Relaxed point defects in Cd5OS4 (I-4m2)

Each is one defect in a periodic cell, named by the atoms that it adds and removes. Nearby atoms may have rearranged, and its site needn't be the most stable one. Unless it was free, the lattice is the bulk crystal's, which may come from another functional.

Sb in place of one S atom (Cd45O9S35Sb, charge -1), relaxed in r2SCAN:
90
Lattice="12.2781 0 0 0 12.2781 0 6.139 6.139 13.8195" pbc="T T T"
Cd 4.075 0.015 0.014
Cd 8.189 0.009 0.005
Cd 4.075 4.082 0.009
Cd 8.194 4.08 0.008
Cd 4.088 8.183 0.001
Cd 8.189 8.179 0.001
S 4.156 2.049 1.509
S 8.122 2.042 1.503
Sb 12.277 2.049 1.513
S 4.089 6.138 1.502
S 8.188 6.135 1.502
S 12.278 6.204 1.498
S 4.091 10.23 1.501
S 8.187 10.228 1.499
S 12.278 10.165 1.502
Cd 6.141 2.044 3.035
Cd 2.03 6.119 2.999
Cd 6.138 6.132 2.997
Cd 10.248 6.109 2.998
Cd 2.034 10.247 2.998
Cd 6.14 10.234 2.995
Cd 10.245 10.237 2.997
Cd 2.137 2.041 3.105
Cd 10.136 2.023 3.098
S 6.147 4.102 4.509
S 2.063 8.182 4.484
S 6.142 8.183 4.482
S 10.223 8.172 4.483
S 6.145 12.262 4.509
S 2.116 4.139 4.579
S 10.181 4.125 4.57
S 2.117 12.223 4.582
S 10.172 12.214 4.581
Cd 12.284 4.109 5.944
Cd 12.282 8.189 5.945
Cd 12.283 12.268 5.946
Cd 4.143 4.126 6.041
Cd 8.157 4.123 6.035
Cd 4.101 8.188 5.973
Cd 8.186 8.188 5.971
Cd 4.144 12.249 6.048
Cd 8.144 12.248 6.048
O 8.173 6.172 6.95
O 12.281 6.156 6.896
O 12.28 10.219 6.899
O 4.107 14.328 6.918
O 8.176 14.326 6.915
O 12.279 14.328 6.851
O 4.112 6.175 6.957
O 4.111 10.198 6.961
O 8.168 10.197 6.96
Cd 10.243 6.158 7.83
Cd 14.318 6.157 7.832
Cd 10.243 10.222 7.833
Cd 14.316 10.222 7.836
Cd 6.144 14.335 7.846
Cd 10.247 14.332 7.78
Cd 14.312 14.332 7.778
Cd 6.145 6.18 7.895
Cd 6.141 10.195 7.907
S 10.229 8.189 9.334
S 14.314 8.188 9.335
S 6.135 12.292 9.316
S 10.258 12.298 9.277
S 14.286 12.3 9.277
S 6.137 16.373 9.322
S 10.253 16.364 9.281
S 14.286 16.362 9.28
S 6.136 8.184 9.409
Cd 12.271 8.186 10.829
Cd 8.218 12.317 10.759
Cd 12.272 12.273 10.817
Cd 16.33 12.31 10.755
Cd 16.33 16.339 10.759
Cd 8.218 16.357 10.77
Cd 12.27 16.378 10.816
Cd 8.203 8.188 10.868
Cd 16.345 8.185 10.863
S 8.222 6.088 12.27
S 12.267 6.134 12.323
S 16.315 6.077 12.256
S 12.273 10.238 12.324
S 8.229 10.301 12.254
S 16.318 10.296 12.253
S 8.196 14.331 12.296
S 12.276 14.325 12.316
S 16.357 14.323 12.295
Cd 6.133 10.32 13.734
Cd 6.121 18.331 13.745
Cd 6.138 14.324 13.783

Sb in place of one S atom (Cd45O9S35Sb, charge +1), loosely relaxed in r2SCAN:
90
Lattice="12.2781 0 0 0 12.2781 0 6.139 6.139 13.8195" pbc="T T T"
Cd 12.263 4.145 0.011
Cd 8.188 8.093 0.017
Cd 12.236 8.183 0.02
S 8.239 1.93 1.437
S 4.039 6.039 1.438
S 12.107 10.276 1.444
S 4.094 1.961 1.482
S 12.306 2.086 1.49
S 8.241 6.035 1.453
S 12.272 6.165 1.535
S 3.915 10.167 1.46
S 8.091 10.12 1.553
Cd 6.144 5.803 2.791
Cd 5.966 10.307 2.82
Cd 6.187 1.754 2.881
Cd 1.82 10.28 2.938
Cd 10.253 2.02 2.965
Cd 2.06 2.112 2.996
Cd 10.224 6.131 3.03
Cd 2.063 6.183 3.008
Cd 10.149 10.238 3.048
S 6.29 3.764 4.33
S 10.274 4.055 4.445
S 2.131 4.147 4.516
S 10.13 8.184 4.499
S 14.198 8.254 4.465
S 6.126 12.086 4.542
S 2.059 12.308 4.457
S 10.217 12.289 4.496
Sb 5.884 7.383 5.017
Cd 4.034 9.279 5.37
Cd 4.287 4.128 5.81
Cd 8.227 4.038 5.929
Cd 12.307 4.096 5.892
Cd 12.183 8.271 5.942
Cd 12.283 12.323 5.944
Cd 8.21 12.273 6.027
Cd 4.072 12.596 5.977
Cd 8.23 8.198 6.166
O 4.955 6.188 6.353
O 12.184 6.165 6.825
O 12.252 10.287 6.918
O 8.208 14.304 6.937
O 12.294 14.361 6.892
O 8.339 5.985 6.964
O 8.206 10.273 6.999
O 4 10.634 7.013
O 4.119 14.522 6.979
Cd 6.103 10.257 7.844
Cd 14.313 14.427 7.842
Cd 10.26 6.069 7.944
Cd 10.251 10.283 7.927
Cd 14.247 10.356 7.907
Cd 10.261 14.339 7.853
Cd 6.188 14.362 7.904
Cd 6.42 6.127 8.036
Cd 13.804 6.237 8.201
S 6.121 8.226 9.346
S 10.25 8.18 9.338
S 6.111 12.299 9.334
S 14.378 4.161 9.366
S 14.33 8.299 9.38
S 10.217 12.324 9.375
S 14.279 12.407 9.366
S 10.302 16.318 9.418
S 6.166 16.359 9.414
Cd 8.177 8.211 10.812
Cd 8.146 12.279 10.819
Cd 16.345 12.29 10.812
Cd 12.255 8.211 10.887
Cd 16.398 8.171 10.862
Cd 12.251 12.286 10.854
Cd 8.234 16.333 10.866
Cd 12.336 16.306 10.897
Cd 16.419 16.372 10.885
S 8.154 6.145 12.284
S 12.273 6.118 12.329
S 16.354 6.138 12.34
S 8.148 10.234 12.307
S 16.385 10.243 12.301
S 8.133 14.299 12.346
S 16.344 14.316 12.334
S 12.268 10.244 12.354
S 12.269 14.293 12.39
Cd 6.14 6.202 13.807
Cd 10.183 10.129 13.781
Cd 14.353 10.128 13.784
Cd 10.187 14.228 13.798
Cd 14.318 18.287 13.817
Cd 10.184 18.374 13.764

Sb in place of one S atom (Cd45O9S35Sb, charge +3), loosely relaxed in r2SCAN:
90
Lattice="12.2781 0 0 0 12.2781 0 6.139 6.139 13.8195" pbc="T T T"
Cd 0.002 0.01 0.001
Cd 4.094 4.005 0.04
Cd 12.28 4.165 0.016
Cd 0.011 8.227 0.013
S 8.181 1.927 1.446
S 12.275 2.078 1.446
S 8.276 6.053 1.382
S 8.267 10.175 1.44
S 4.07 1.934 1.509
S 4.122 6.088 1.53
S 12.317 6.201 1.533
S 3.995 10.175 1.477
S 12.312 10.261 1.518
Cd 6.136 10.495 2.568
Cd 6.235 5.625 2.721
Cd 6.153 1.632 2.884
Cd 10.238 2.059 2.904
Cd 1.987 2.046 2.954
Cd 2.08 6.181 3.01
Cd 10.248 6.229 2.965
Cd 10.288 10.252 2.98
Cd 2.015 10.264 3.071
S 6.165 3.667 4.363
S 10.201 4.126 4.379
S 10.237 12.319 4.436
S 14.263 4.123 4.481
S 10.061 8.243 4.53
S 2.065 12.324 4.521
S 2.111 8.191 4.564
S 6.218 11.95 4.575
Sb 6.824 6.968 5.163
Cd 4.057 3.496 5.576
Cd 7.96 9.328 5.685
Cd 8.207 3.838 5.824
Cd 12.185 4.054 5.913
Cd 12.206 8.316 5.857
Cd 12.251 12.337 5.949
Cd 4.101 12.199 5.983
Cd 8.297 12.571 5.985
Cd 3.941 8.403 6.227
O 5.198 6.654 6.253
O 7.905 5.998 6.559
O 11.994 6.193 6.706
O 12.264 10.292 6.898
O 12.247 14.357 6.929
O 4.083 14.174 6.997
O 4.1 10.316 7.12
O 8.183 14.4 7.113
O 8.26 10.733 7.194
Cd 9.952 6.286 7.562
Cd 14.268 14.308 7.882
Cd 10.328 10.346 8.018
Cd 14.217 10.328 7.95
Cd 6.106 14.32 7.969
Cd 10.286 14.404 8.03
Cd 6.169 10.391 8.073
Cd 6.216 6.131 8.184
Cd 13.476 6.138 8.22
S 10.17 4.323 9.224
S 10.191 8.164 9.247
S 14.348 8.176 9.281
S 14.283 16.383 9.318
S 6.172 8.268 9.392
S 14.314 12.327 9.417
S 6.081 16.346 9.423
S 6.133 12.383 9.522
S 10.28 12.375 9.466
Cd 12.229 8.189 10.805
Cd 16.385 8.184 10.845
Cd 8.206 16.365 10.831
Cd 12.177 16.352 10.802
Cd 8.233 8.25 10.881
Cd 8.222 12.312 10.911
Cd 12.308 12.272 10.935
Cd 16.338 12.293 10.917
Cd 16.295 16.37 10.878
S 12.238 6.126 12.288
S 16.395 6.145 12.3
S 8.137 6.154 12.275
S 12.26 10.182 12.341
S 16.397 10.211 12.321
S 12.254 14.363 12.338
S 8.206 10.263 12.377
S 8.197 14.371 12.36
S 16.378 14.351 12.36
Cd 10.156 18.37 13.746
Cd 14.333 18.36 13.705
Cd 14.35 10.101 13.759
Cd 10.233 14.245 13.817
Cd 14.311 14.263 13.769

Sb in place of one S atom (Cd45O9S35Sb, charge +2, atomic moments summing to 0.6 μB), relaxed in r2SCAN:
90
Lattice="12.2781 0 0 0 12.2781 0 6.139 6.139 13.8195" pbc="T T T"
Cd 12.272 0.064 0.002
Cd 12.273 4.143 0.013
Cd 12.247 8.19 0.017
S 8.228 1.933 1.436
S 8.279 6.058 1.427
S 4.086 1.949 1.497
S 12.292 2.091 1.497
S 4.082 6.053 1.477
S 12.304 6.171 1.534
S 3.954 10.17 1.458
S 8.196 10.162 1.459
S 12.178 10.274 1.457
Cd 6.075 10.504 2.615
Cd 6.215 5.692 2.735
Cd 6.182 1.709 2.881
Cd 10.24 2.04 2.969
Cd 2.041 2.112 2.996
Cd 10.257 6.134 3.011
Cd 2.076 6.156 3.004
Cd 1.89 10.297 2.957
Cd 10.199 10.265 3.023
S 6.289 3.719 4.331
S 2.126 4.144 4.53
S 10.265 4.079 4.459
S 1.999 8.243 4.469
S 10.121 8.2 4.473
S 2.041 12.317 4.467
S 10.214 12.299 4.491
S 6.106 12.028 4.55
Sb 5.81 7.241 5.026
Cd 4.008 9.14 5.637
Cd 4.273 4.003 5.798
Cd 8.217 4.045 5.918
Cd 12.303 4.09 5.907
Cd 12.204 8.274 5.915
Cd 12.271 12.33 5.948
Cd 8.201 12.295 5.993
Cd 4.047 12.543 5.973
Cd 8.285 8.25 6.188
O 5.004 6.054 6.374
O 12.148 6.182 6.807
O 8.233 6.094 6.876
O 12.238 10.28 6.901
O 8.2 14.317 6.923
O 12.286 14.362 6.901
O 8.174 10.275 6.978
O 4.117 14.453 7.002
O 3.99 10.637 7.105
Cd 10.2 6.1 7.877
Cd 6.112 10.316 7.902
Cd 10.245 10.297 7.924
Cd 6.194 14.347 7.907
Cd 10.253 14.343 7.852
Cd 14.303 14.41 7.857
Cd 14.189 10.381 7.964
Cd 6.393 6.106 8.132
Cd 13.729 6.224 8.231
S 6.137 8.25 9.335
S 10.227 8.185 9.313
S 14.324 8.292 9.371
S 6.138 12.325 9.381
S 10.213 12.329 9.366
S 14.273 12.417 9.401
S 6.148 16.324 9.437
S 10.234 16.363 9.363
S 14.332 16.428 9.368
Cd 8.182 8.228 10.83
Cd 16.4 8.194 10.842
Cd 16.352 12.292 10.824
Cd 12.239 8.215 10.878
Cd 8.174 12.281 10.854
Cd 12.234 12.281 10.867
Cd 8.214 16.33 10.893
Cd 12.262 16.322 10.87
Cd 16.373 16.37 10.879
S 12.249 6.124 12.317
S 8.136 6.157 12.28
S 16.393 6.156 12.298
S 8.175 10.237 12.335
S 16.403 10.243 12.299
S 16.364 14.322 12.331
S 12.27 10.239 12.359
S 8.158 14.301 12.366
S 12.248 14.313 12.368
Cd 14.346 18.347 13.732
Cd 10.205 10.13 13.813
Cd 14.368 10.128 13.773
Cd 10.203 14.227 13.814
Cd 14.318 14.242 13.782
Cd 10.158 18.381 13.753

Sb in place of one S atom (Cd90O18S71Sb, atomic moments summing to 0.6 μB), relaxed in r2SCAN:
180
Lattice="-10.2317 -2.0463 -13.8195 -2.0463 -10.2317 13.8195 -6.139 10.2317 13.8195" pbc="T T T"
S -8.185 -2.077 -9.327
Cd -10.239 -2.042 -7.854
O -10.231 -4.093 -6.922
O -10.231 -0.003 -6.911
Cd -8.189 -4.076 -5.981
Cd -12.271 -0.004 -5.978
Cd -8.185 0.004 -5.973
S -12.279 -2.05 -4.493
S -8.185 -2.038 -4.486
S -12.269 2.038 -4.486
Cd -10.253 -6.128 -2.988
Cd -10.232 -2.042 -3
Cd -6.138 -2.036 -3.002
Cd -10.22 2.057 -3
S -10.23 -8.189 -1.509
S -10.239 -4.086 -1.501
S -6.114 -4.095 -1.52
S -10.228 0.007 -1.496
S -6.143 0.004 -1.496
S -2.055 -0.009 -1.497
S -14.345 4.105 -1.485
S -10.222 4.106 -1.51
Cd -12.27 -8.214 0.001
Cd -12.307 -4.124 -0.032
Cd -8.167 -4.127 -0.045
Cd -4.096 -4.069 0.013
Cd -12.265 -0.002 0.017
Cd -8.191 0 0.014
Cd -4.101 0.005 0.002
Cd -12.278 4.135 -0.029
S -8.167 -2.09 1.449
S -12.291 2.09 1.45
S -8.164 2.091 1.447
S -12.277 -10.254 1.503
S -12.275 -6.16 1.482
S -8.181 -6.152 1.481
S -12.295 -2.087 1.458
S -4.111 -2.031 1.515
S -4.109 2.041 1.514
S -16.373 6.136 1.499
S -12.271 6.164 1.49
Cd -10.228 -2.211 2.933
Cd -10.227 2.208 2.933
Cd -10.222 -10.278 2.991
Cd -10.229 -6.225 2.979
Cd -14.314 -6.132 2.987
Cd -6.141 -6.118 2.984
Cd -14.299 -2.04 3.008
Cd -6.17 -2.036 3.007
Cd -2.048 -2.034 2.994
Cd -14.291 2.039 3.002
Cd -6.167 2.042 3.007
Cd -2.049 2.045 2.997
Cd -14.317 6.123 2.987
Cd -10.219 6.235 2.98
S -14.312 -8.18 4.476
S -10.228 -8.244 4.494
S -6.14 -8.152 4.485
S -10.231 -4.207 4.502
S -14.316 -4.091 4.487
S -6.149 -4.084 4.487
S -2.046 -4.091 4.471
S -14.246 0.001 4.516
Sb -10.223 -0.009 4.527
S -6.214 0.003 4.516
S -2.061 0.004 4.494
S -14.314 4.085 4.487
S -6.144 4.098 4.481
S -10.228 4.213 4.497
Cd -4.091 -4.095 5.949
Cd -16.374 4.101 5.95
Cd -4.085 4.103 5.944
Cd -12.278 -8.184 5.977
Cd -8.184 -8.189 5.977
Cd -12.277 -4.1 5.98
Cd -8.188 -4.1 5.983
Cd -16.339 0.002 5.95
Cd -4.123 0.006 5.956
Cd -12.274 4.105 5.976
Cd -8.185 4.106 5.974
Cd -12.281 8.192 5.979
Cd -12.39 0.001 6.292
Cd -8.069 0.004 6.297
O -8.184 -10.23 6.921
O -12.285 -6.15 6.924
O -8.179 -6.153 6.919
O -4.089 -6.138 6.89
O -4.078 -2.046 6.89
O -16.379 2.05 6.891
O -4.078 2.057 6.894
O -12.282 6.153 6.921
O -8.173 6.155 6.917
O -12.326 -2.106 7.009
O -8.132 -2.106 7.008
O -12.321 2.109 7.006
O -8.126 2.115 7.005
Cd -6.134 -10.234 7.841
Cd -14.33 -6.152 7.846
Cd -6.13 -6.161 7.83
Cd -10.23 -6.141 7.842
Cd -2.05 -6.141 7.829
Cd -10.228 -2.047 7.841
Cd -2.038 -2.046 7.837
Cd -10.222 2.053 7.835
Cd -10.226 6.144 7.837
Cd -6.129 6.154 7.84
Cd -14.395 -2.112 7.906
Cd -6.062 -2.107 7.906
Cd -14.392 2.114 7.902
Cd -6.062 2.127 7.91
S -10.223 -8.182 9.331
S -6.13 -8.195 9.33
S -10.225 -4.094 9.325
S -2.046 -4.097 9.318
S -14.314 0.003 9.299
S -10.226 0.007 9.327
S -6.144 0.009 9.296
S -10.214 4.1 9.321
S -10.232 8.186 9.327
S -14.348 -4.14 9.374
S -6.118 -4.149 9.357
S -14.333 4.146 9.369
S -6.116 4.156 9.382
Cd -8.177 -8.186 10.818
Cd -4.088 -8.199 10.817
Cd -16.412 -4.092 10.833
Cd -12.267 -4.085 10.809
Cd -8.181 -4.077 10.811
Cd -4.07 -4.131 10.836
Cd -16.364 0.006 10.804
Cd -12.274 0.004 10.808
Cd -8.176 0.013 10.813
Cd -4.097 0.004 10.811
Cd -12.254 4.092 10.801
Cd -8.186 4.108 10.829
Cd -8.193 8.18 10.82
Cd -4.058 4.101 10.851
S -4.09 -6.169 12.335
S -8.159 -6.129 12.301
S -4.117 -2.057 12.295
S -16.377 -2.032 12.311
S -12.276 -2.037 12.306
S -8.176 -2.032 12.31
S -12.27 2.049 12.304
S -4.084 2.039 12.327
S -8.175 2.054 12.318
S -8.19 6.148 12.335
Cd -10.207 -6.102 13.782
Cd -6.14 -6.149 13.831
Cd -14.325 -2.036 13.8
Cd -10.227 -2.023 13.8
Cd -6.141 -2.04 13.826
Cd -14.319 2.041 13.801
Cd -6.131 2.044 13.822
Cd -10.228 2.061 13.806
Cd -6.153 6.121 13.842
Cd -6.144 10.222 13.811
S -10.224 -4.066 15.297
S -6.135 -4.092 15.314
S -14.318 0.003 15.306
S -10.222 0.019 15.307
S -6.123 0.003 15.33
S -10.229 4.102 15.312
S -6.124 4.078 15.337
Cd -8.187 -4.093 16.805
Cd -12.27 0.049 16.803
Cd -8.179 0.002 16.814
Cd -8.186 4.086 16.814
S -12.278 -1.979 18.315
S -8.193 -2.047 18.296
S -8.17 2.045 18.309
Cd -6.144 -2.051 19.767
Cd -10.23 -2.04 19.794
Cd -10.229 2.048 19.776
O -6.136 -4.091 20.717
O -10.23 0.01 20.721
O -6.148 -0.002 20.709
Cd -8.189 0.014 21.65
S -8.201 -2.027 23.14
S -8.182 2.053 23.143
